Relaxed structures from a DFT study of As substituting for Si at the coincidence interface of Si-terminated CoSi2(111) with Si-terminated 3C-SiC(111)

They can include metastable forms and reference structures, such as a clean host or a free molecule. Learned potentials proposed many of the starting structures, and made any amorphous part.

A slab (AsC52Co36Si123, net moment 1 μB), relaxed in r2SCAN with the first 53 atoms held:
212
Lattice="11.2757 0 0 -5.6379 9.765 0 0 0 33.52" pbc="T T F"
Si 0.004 0 13.895
Si 6.061 1.487 14.012
Si 0.769 2.977 14.017
Si 3.901 3.776 14.012
Si 6.963 4.503 14.012
Si -1.332 5.278 14.03
Si 1.738 5.97 14.03
Si -3.438 7.615 14.017
Si -0.395 8.283 14.03
Si 2.681 8.939 14.017
Si 2.999 0.852 14.07
Si 9.044 2.168 14.07
Si 4.882 6.745 14.07
C 9.593 0.386 14.632
C 1.181 1.268 14.632
C -0.994 3.494 14.591
C 2.13 4.197 14.561
C -3.062 5.826 14.561
C 3.115 7.154 14.591
C 6.151 8.112 14.632
C -2.11 8.883 14.591
C 0.944 9.508 14.561
C 4.352 2.074 14.696
C 7.309 2.729 14.696
C 5.264 4.963 14.696
C 0.004 6.51 14.671
Si 5.642 3.255 16.244
Si 0.004 0 16.348
Si -1.45 3.329 16.417
Si 2.08 3.745 16.365
Si -3.429 6.095 16.365
Si 3.485 6.842 16.417
Si -2.024 9.36 16.417
Si 1.361 9.69 16.365
Si 0.004 6.51 16.596
Co 0.56 2.131 16.913
Co 3.724 2.077 16.869
Co 7.621 2.183 16.869
Co 5.58 5.505 16.869
Co -4.067 8.218 16.913
Co 3.518 9.182 16.913
Co -1.726 5.23 17.536
Co 1.977 5.653 17.536
Co -0.24 8.648 17.536
Si 2.005 0.775 17.835
Si 9.608 1.346 17.835
Si 5.312 7.645 17.835
Si 5.624 1.184 17.851
Si 0.259 4.25 17.872
Si 3.857 4.306 17.851
Si 7.444 4.276 17.851
Si -2.081 7.419 17.872
Si 1.834 7.861 17.872
Si 0 -0.001 6.504
Si 3.037 0.752 6.504
Si 6.075 1.502 6.511
Si 9.109 2.252 6.502
Si 0.878 3.01 6.503
Si 3.914 3.759 6.513
Si 6.946 4.509 6.514
Si -1.297 5.26 6.499
Si 1.74 6.007 6.501
Si 4.777 6.758 6.505
Si -3.461 7.508 6.505
Si -0.428 8.263 6.5
Si 2.599 9.009 6.505
C 9.538 0.496 7.091
C 1.301 1.254 7.091
C 4.338 2.002 7.102
C 7.377 2.755 7.103
C -0.861 3.506 7.087
C 2.179 4.259 7.102
C 5.214 5.01 7.108
C -3.026 5.757 7.104
C 0.007 6.51 7.09
C 3.041 7.257 7.092
C 6.081 8.011 7.093
C -2.161 8.764 7.091
C 0.869 9.514 7.103
Si 9.539 0.494 8.994
Si 1.3 1.259 8.994
Si 4.335 2.005 9.007
Si 7.377 2.75 9.007
Si -0.864 3.506 8.991
Si 2.174 4.264 9.006
Si 5.214 5.011 9.01
Si -3.023 5.756 9.007
Si 0.005 6.51 8.994
Si 3.04 7.258 8.994
Si 6.085 8.012 8.995
Si -2.161 8.765 8.993
Si 0.865 9.51 9.006
C 4.766 0.251 9.623
C 7.804 0.992 9.617
C -0.443 1.754 9.595
C 2.599 2.514 9.616
C 5.641 3.255 9.615
C 8.682 3.998 9.622
C 0.434 4.76 9.608
C 3.479 5.516 9.624
C 6.523 6.261 9.618
C -1.725 7.013 9.61
C 1.305 7.757 9.61
C 4.345 8.502 9.597
C -3.891 9.274 9.596
Si 4.756 0.255 11.525
Si 7.802 0.972 11.515
Si -0.453 1.754 11.487
Si 2.584 2.526 11.515
Si 5.642 3.255 11.508
Si 8.683 3.988 11.525
Si 0.426 4.761 11.507
Si 3.487 5.523 11.526
Si 6.54 6.268 11.516
Si -1.722 7.02 11.508
Si 1.308 7.75 11.508
Si 4.352 8.493 11.488
Si -3.887 9.284 11.487
C 0.004 0 12.04
C 3.018 0.794 12.146
C 6.059 1.499 12.123
C 9.085 2.214 12.146
C 0.829 3.007 12.113
C 3.913 3.772 12.123
C 6.954 4.494 12.123
C -1.302 5.266 12.13
C 1.734 6.001 12.131
C 4.822 6.758 12.146
C -3.442 7.547 12.114
C -0.42 8.263 12.131
C 2.625 8.977 12.113
Si 0.162 2.138 19.316
Si 3.757 2.134 19.3
Si 7.549 2.178 19.302
Si 5.615 5.443 19.304
Si -3.859 8.554 19.316
Si 3.706 8.828 19.316
Si 1.872 5.357 19.683
Si -1.929 5.459 19.684
Si 0.059 8.693 19.685
Co 1.944 0.958 20.086
Co 5.68 1.127 20.118
Co 9.475 1.196 20.086
Co 3.786 4.274 20.127
Co 7.451 4.345 20.129
Co 1.94 7.574 20.15
Co 5.502 7.602 20.083
Co -0.042 4.292 20.151
Co -1.895 7.649 20.155
Si 7.591 0.058 20.941
Si 1.899 3.156 20.939
Si 7.426 6.538 20.937
Si -5.635 9.762 20.915
Si 3.812 0.038 21
Si 5.639 3.245 20.977
Si 9.335 3.275 20.998
Si 3.772 6.44 20.995
Si 0.001 6.503 21.006
Si 1.895 1.052 22.446
Si 9.42 1.099 22.447
Si 5.615 7.596 22.44
Si 5.656 1.091 22.462
Si -0.002 4.322 22.49
Si 3.769 4.317 22.477
Si 7.504 4.336 22.479
Si -1.879 7.601 22.489
Si 1.895 7.589 22.486
Co 7.537 0.001 23.22
Co 1.882 3.228 23.213
Co 7.506 6.519 23.213
Co -5.631 9.757 23.216
Co 3.787 0.003 23.263
Co 5.643 3.242 23.262
Co 9.385 3.258 23.257
Co 0.005 6.506 23.252
Co 3.761 6.487 23.255
Si -0.003 2.164 24.028
Si 5.643 5.423 24.037
Si -3.749 8.682 24.027
Si 3.769 8.666 24.026
Si 3.756 2.165 24.056
Si 7.527 2.163 24.056
Si -1.881 5.432 24.051
Si 1.874 5.404 24.05
Si 0.02 8.669 24.061
Si 1.895 3.237 25.531
Si 5.641 3.257 25.55
Si -3.757 6.506 25.531
Si 0.005 6.517 25.549
Si -5.634 9.759 25.532
Si -1.874 9.753 25.544
Si 1.896 9.754 25.519
Si 9.384 3.245 25.555
Si 3.757 6.5 25.551
Co 7.504 2.15 26.35
Co 0.005 2.169 26.31
Co 3.773 2.159 26.349
Co -1.876 5.421 26.337
Co 1.874 5.403 26.337
Co 5.645 5.412 26.323
Co -3.751 8.678 26.314
Co 3.759 8.679 26.314
Co 0.017 8.691 26.357
Si 1.867 1.077 26.961
Si 9.419 1.081 26.964
Si -0.005 4.331 26.99
Si 3.755 4.347 26.974
Si 7.531 4.345 26.975
Si -1.879 7.581 26.976
Si 1.898 7.565 26.98
Si 5.643 7.59 26.971
As 5.636 1.079 27.238

A slab (AsC52Co36Si123, net moment 12.7 μB), relaxed in r2SCAN with the first 53 atoms held:
212
Lattice="11.2757 0 0 -5.6379 9.765 0 0 0 33.52" pbc="T T F"
Si 0.004 0 13.895
Si 6.061 1.487 14.012
Si 0.769 2.977 14.017
Si 3.901 3.776 14.012
Si 6.963 4.503 14.012
Si -1.332 5.278 14.03
Si 1.738 5.97 14.03
Si -3.438 7.615 14.017
Si -0.395 8.283 14.03
Si 2.681 8.939 14.017
Si 2.999 0.852 14.07
Si 9.044 2.168 14.07
Si 4.882 6.745 14.07
C 9.593 0.386 14.632
C 1.181 1.268 14.632
C -0.994 3.494 14.591
C 2.13 4.197 14.561
C -3.062 5.826 14.561
C 3.115 7.154 14.591
C 6.151 8.112 14.632
C -2.11 8.883 14.591
C 0.944 9.508 14.561
C 4.352 2.074 14.696
C 7.309 2.729 14.696
C 5.264 4.963 14.696
C 0.004 6.51 14.671
Si 5.642 3.255 16.244
Si 0.004 0 16.348
Si -1.45 3.329 16.417
Si 2.08 3.745 16.365
Si -3.429 6.095 16.365
Si 3.485 6.842 16.417
Si -2.024 9.36 16.417
Si 1.361 9.69 16.365
Si 0.004 6.51 16.596
Co 0.56 2.131 16.913
Co 3.724 2.077 16.869
Co 7.621 2.183 16.869
Co 5.58 5.505 16.869
Co -4.067 8.218 16.913
Co 3.518 9.182 16.913
Co -1.726 5.23 17.536
Co 1.977 5.653 17.536
Co -0.24 8.648 17.536
Si 2.005 0.775 17.835
Si 9.608 1.346 17.835
Si 5.312 7.645 17.835
Si 5.624 1.184 17.851
Si 0.259 4.25 17.872
Si 3.857 4.306 17.851
Si 7.444 4.276 17.851
Si -2.081 7.419 17.872
Si 1.834 7.861 17.872
Si 0.004 0 6.501
Si 3.041 0.754 6.501
Si 6.074 1.503 6.509
Si 9.109 2.253 6.501
Si 0.873 3.009 6.5
Si 3.909 3.757 6.509
Si 6.944 4.505 6.509
Si -1.298 5.259 6.496
Si 1.739 6.008 6.496
Si 4.776 6.759 6.501
Si -3.462 7.508 6.5
Si -0.428 8.263 6.495
Si 2.601 9.013 6.5
C 9.542 0.498 7.092
C 1.304 1.256 7.092
C 4.339 2.004 7.105
C 7.377 2.752 7.105
C -0.864 3.507 7.09
C 2.174 4.26 7.101
C 5.21 5.009 7.105
C -3.029 5.756 7.101
C 0.004 6.51 7.09
C 3.039 7.259 7.09
C 6.079 8.011 7.092
C -2.162 8.764 7.09
C 0.868 9.514 7.101
Si 9.54 0.494 8.995
Si 1.302 1.26 8.995
Si 4.336 2.006 9.008
Si 7.377 2.749 9.008
Si -0.865 3.507 8.993
Si 2.172 4.265 9.006
Si 5.213 5.011 9.008
Si -3.024 5.755 9.006
Si 0.004 6.51 8.994
Si 3.039 7.259 8.993
Si 6.084 8.011 8.995
Si -2.162 8.764 8.993
Si 0.865 9.51 9.006
C 4.766 0.251 9.622
C 7.804 0.991 9.616
C -0.442 1.755 9.595
C 2.599 2.515 9.616
C 5.642 3.255 9.615
C 8.682 3.999 9.622
C 0.433 4.761 9.608
C 3.478 5.516 9.622
C 6.522 6.26 9.616
C -1.726 7.013 9.609
C 1.304 7.757 9.608
C 4.345 8.502 9.595
C -3.891 9.274 9.595
Si 4.756 0.255 11.525
Si 7.802 0.972 11.515
Si -0.453 1.754 11.487
Si 2.584 2.526 11.515
Si 5.642 3.255 11.508
Si 8.683 3.988 11.525
Si 0.426 4.761 11.507
Si 3.487 5.523 11.525
Si 6.54 6.268 11.515
Si -1.722 7.02 11.507
Si 1.308 7.75 11.507
Si 4.352 8.493 11.487
Si -3.887 9.284 11.487
C 0.004 0 12.04
C 3.019 0.794 12.144
C 6.059 1.499 12.122
C 9.085 2.214 12.144
C 0.83 3.007 12.112
C 3.913 3.772 12.122
C 6.954 4.494 12.122
C -1.302 5.266 12.13
C 1.734 6.001 12.13
C 4.822 6.758 12.145
C -3.442 7.547 12.112
C -0.421 8.263 12.13
C 2.625 8.976 12.112
Si 0.163 2.139 19.316
Si 3.757 2.136 19.301
Si 7.55 2.179 19.302
Si 5.615 5.443 19.304
Si -3.859 8.555 19.316
Si 3.706 8.83 19.316
Si 1.872 5.359 19.684
Si -1.928 5.462 19.685
Si 0.059 8.697 19.685
Co 1.945 0.958 20.086
Co 5.681 1.13 20.119
Co 9.476 1.197 20.087
Co 3.786 4.276 20.127
Co 7.452 4.346 20.129
Co 5.502 7.603 20.083
Co -0.042 4.293 20.151
Co 1.94 7.577 20.151
Co -1.895 7.652 20.155
Si 7.591 0.06 20.942
Si 1.899 3.158 20.939
Si 7.427 6.539 20.938
Si -5.635 9.763 20.916
Si 3.813 0.041 21.002
Si 5.64 3.247 20.979
Si 9.336 3.277 20.999
Si 3.772 6.441 20.996
Si 0.002 6.505 21.007
Si 1.896 1.053 22.446
Si 9.421 1.101 22.447
Si 5.615 7.598 22.44
Si 5.657 1.093 22.463
Si -0.001 4.324 22.491
Si 3.77 4.319 22.477
Si 7.505 4.338 22.479
Si -1.878 7.604 22.49
Si 1.896 7.592 22.487
Co 7.538 0.004 23.221
Co 1.883 3.229 23.213
Co 7.506 6.522 23.214
Co -5.631 9.758 23.217
Co 3.788 0.006 23.265
Co 5.643 3.244 23.264
Co 9.385 3.26 23.258
Co 0.005 6.509 23.252
Co 3.762 6.489 23.255
Si -0.003 2.167 24.029
Si 5.643 5.425 24.038
Si -3.749 8.684 24.029
Si 3.77 8.668 24.027
Si 3.757 2.167 24.059
Si 7.528 2.165 24.059
Si -1.881 5.434 24.052
Si 1.874 5.406 24.051
Si 0.021 8.672 24.064
Si 1.895 3.239 25.532
Si -3.757 6.509 25.532
Si 0.005 6.52 25.55
Si -5.634 9.76 25.533
Si -1.874 9.754 25.545
Si 1.898 9.756 25.52
Si 9.384 3.246 25.555
Si 5.642 3.26 25.551
Si 3.758 6.502 25.552
Co 0.006 2.171 26.311
Co -1.876 5.422 26.337
Co 1.874 5.404 26.337
Co 5.646 5.414 26.326
Co -3.75 8.68 26.315
Co 3.759 8.681 26.316
Co 3.774 2.161 26.354
Co 7.504 2.151 26.355
Co 0.018 8.694 26.361
Si 1.867 1.081 26.964
Si 9.42 1.084 26.967
Si -0.004 4.333 26.989
Si 3.754 4.349 26.978
Si 7.533 4.347 26.979
Si -1.878 7.582 26.979
Si 1.898 7.566 26.982
Si 5.644 7.592 26.974
As 5.636 1.081 27.242

A slab (AsC52Co36Si123, net moment 9.7 μB), relaxed in r2SCAN with the first 53 atoms held:
212
Lattice="11.2757 0 0 -5.6379 9.765 0 0 0 33.52" pbc="T T F"
Si 0.004 0 13.895
Si 6.061 1.487 14.012
Si 0.769 2.977 14.017
Si 3.901 3.776 14.012
Si 6.963 4.503 14.012
Si -1.332 5.278 14.03
Si 1.738 5.97 14.03
Si -3.438 7.615 14.017
Si -0.395 8.283 14.03
Si 2.681 8.939 14.017
Si 2.999 0.852 14.07
Si 9.044 2.168 14.07
Si 4.882 6.745 14.07
C 9.593 0.386 14.632
C 1.181 1.268 14.632
C -0.994 3.494 14.591
C 2.13 4.197 14.561
C -3.062 5.826 14.561
C 3.115 7.154 14.591
C 6.151 8.112 14.632
C -2.11 8.883 14.591
C 0.944 9.508 14.561
C 4.352 2.074 14.696
C 7.309 2.729 14.696
C 5.264 4.963 14.696
C 0.004 6.51 14.671
Si 5.642 3.255 16.244
Si 0.004 0 16.348
Si -1.45 3.329 16.417
Si 2.08 3.745 16.365
Si -3.429 6.095 16.365
Si 3.485 6.842 16.417
Si -2.024 9.36 16.417
Si 1.361 9.69 16.365
Si 0.004 6.51 16.596
Co 0.56 2.131 16.913
Co 3.724 2.077 16.869
Co 7.621 2.183 16.869
Co 5.58 5.505 16.869
Co -4.067 8.218 16.913
Co 3.518 9.182 16.913
Co -1.726 5.23 17.536
Co 1.977 5.653 17.536
Co -0.24 8.648 17.536
Si 2.005 0.775 17.835
Si 9.608 1.346 17.835
Si 5.312 7.645 17.835
Si 5.624 1.184 17.851
Si 0.259 4.25 17.872
Si 3.857 4.306 17.851
Si 7.444 4.276 17.851
Si -2.081 7.419 17.872
Si 1.834 7.861 17.872
As 4.778 0.26 4.633
Si 3.172 0.714 6.488
Si 5.974 1.408 6.496
Si 9.105 2.244 6.468
Si 0.882 3.01 6.467
Si 3.909 3.742 6.549
Si 6.931 4.5 6.485
Si -1.304 5.267 6.463
Si 1.74 6.022 6.472
Si 4.776 6.759 6.504
Si -3.45 7.516 6.54
Si -0.461 8.397 6.483
Si 2.587 9.019 6.541
Si -5.623 9.756 6.477
C 1.362 1.24 7
C 7.334 2.71 7.013
C -0.011 6.568 6.997
C 9.553 0.5 7.082
C -0.865 3.507 7.06
C 2.166 4.269 7.091
C 5.208 5.008 7.107
C -3.033 5.745 7.092
C 3.039 7.261 7.092
C 6.081 8.01 7.094
C 4.332 2.023 7.207
C -2.177 8.747 7.192
C 0.888 9.509 7.204
Si 9.545 0.497 8.987
Si 1.325 1.255 8.956
Si 7.362 2.731 8.97
Si -0.865 3.507 8.964
Si 2.167 4.268 8.998
Si 5.215 5.01 9.011
Si -3.025 5.75 8.998
Si -0.004 6.532 8.956
Si 3.037 7.257 8.996
Si 6.083 8.014 8.998
Si -2.171 8.756 9.045
Si 4.332 2.017 9.061
Si 0.876 9.506 9.058
C 7.814 0.997 9.624
C -0.426 1.756 9.565
C 2.589 2.52 9.625
C 5.651 3.259 9.626
C 8.674 3.985 9.591
C 0.425 4.774 9.578
C 3.478 5.514 9.62
C 6.524 6.261 9.615
C -1.725 7.002 9.617
C 1.303 7.747 9.62
C 4.343 8.503 9.594
C -3.9 9.279 9.607
C 4.765 0.251 9.659
Si 4.755 0.255 11.543
Si 7.807 0.977 11.518
Si -0.446 1.755 11.472
Si 2.576 2.529 11.518
Si 5.65 3.258 11.513
Si 8.681 3.982 11.51
Si 0.421 4.766 11.493
Si 3.486 5.521 11.524
Si 6.541 6.269 11.514
Si -1.72 7.012 11.511
Si 1.306 7.742 11.513
Si 4.35 8.494 11.487
Si -3.893 9.29 11.493
C 0 0.004 12.04
C 6.063 1.501 12.129
C 9.092 2.215 12.139
C 0.825 3.013 12.107
C 3.914 3.771 12.121
C 6.958 4.496 12.123
C -1.305 5.26 12.125
C 1.734 5.996 12.13
C 4.822 6.758 12.143
C -3.442 7.549 12.111
C -0.421 8.259 12.136
C 2.623 8.976 12.111
C 3.015 0.797 12.152
Si 0.161 2.14 19.317
Si 3.756 2.134 19.3
Si 7.552 2.177 19.301
Si 5.617 5.441 19.302
Si -3.855 8.553 19.318
Si 3.709 8.827 19.315
Si 1.874 5.353 19.683
Si -1.922 5.451 19.685
Si 0.062 8.686 19.684
Co 1.942 0.959 20.087
Co 5.681 1.122 20.115
Co 9.478 1.194 20.085
Co 3.788 4.274 20.129
Co 7.455 4.344 20.13
Co 1.945 7.569 20.149
Co 5.506 7.6 20.086
Co -0.035 4.288 20.163
Co -1.89 7.64 20.155
Si 7.596 0.055 20.927
Si 1.902 3.154 20.941
Si 7.429 6.535 20.94
Si -5.634 9.758 20.919
Si 3.809 0.032 20.984
Si 5.642 3.242 20.964
Si 9.34 3.272 20.999
Si 3.778 6.439 20.999
Si 0.006 6.499 21.008
Si 1.888 1.047 22.444
Si 9.427 1.095 22.442
Si 5.615 7.594 22.439
Si 5.656 1.087 22.454
Si -0.001 4.319 22.5
Si 3.768 4.32 22.475
Si 7.507 4.339 22.477
Si -1.883 7.593 22.486
Si 1.902 7.583 22.482
Co 1.89 3.22 23.223
Co 5.643 3.246 23.246
Co 7.505 6.517 23.223
Co -1.858 9.76 23.245
Co 1.909 9.76 23.199
Co 5.644 9.752 23.227
Co 9.379 3.251 23.266
Co 0.006 6.513 23.259
Co 3.764 6.485 23.265
Si -0.002 2.161 24.022
Si 3.77 2.153 24.027
Si 7.516 2.15 24.029
Si -1.879 5.428 24.044
Si 1.874 5.401 24.044
Si 5.644 5.413 24.04
Si -3.744 8.681 24.033
Si 0.024 8.684 24.032
Si 3.763 8.666 24.034
Si 1.922 3.219 25.541
Si 5.643 3.254 25.539
Si -3.756 6.504 25.54
Si -1.872 9.748 25.532
Si 1.895 9.752 25.497
Si 5.639 9.756 25.543
Si 9.359 3.226 25.562
Si 0.005 6.543 25.557
Si 3.756 6.5 25.561
Co 3.813 2.131 26.302
Co 7.466 2.122 26.306
Co 0.006 2.176 26.299
Co -1.868 5.412 26.323
Co 1.866 5.394 26.325
Co 5.645 5.417 26.329
Co -3.757 8.672 26.323
Co 0.02 8.733 26.31
Co 3.757 8.677 26.33
Si 1.857 1.09 26.933
Si 9.431 1.095 26.938
Si 3.736 4.343 26.943
Si 7.548 4.343 26.947
Si -0.004 4.328 26.967
Si 1.886 7.541 26.955
Si -1.873 7.561 26.951
Si 5.64 7.589 26.985
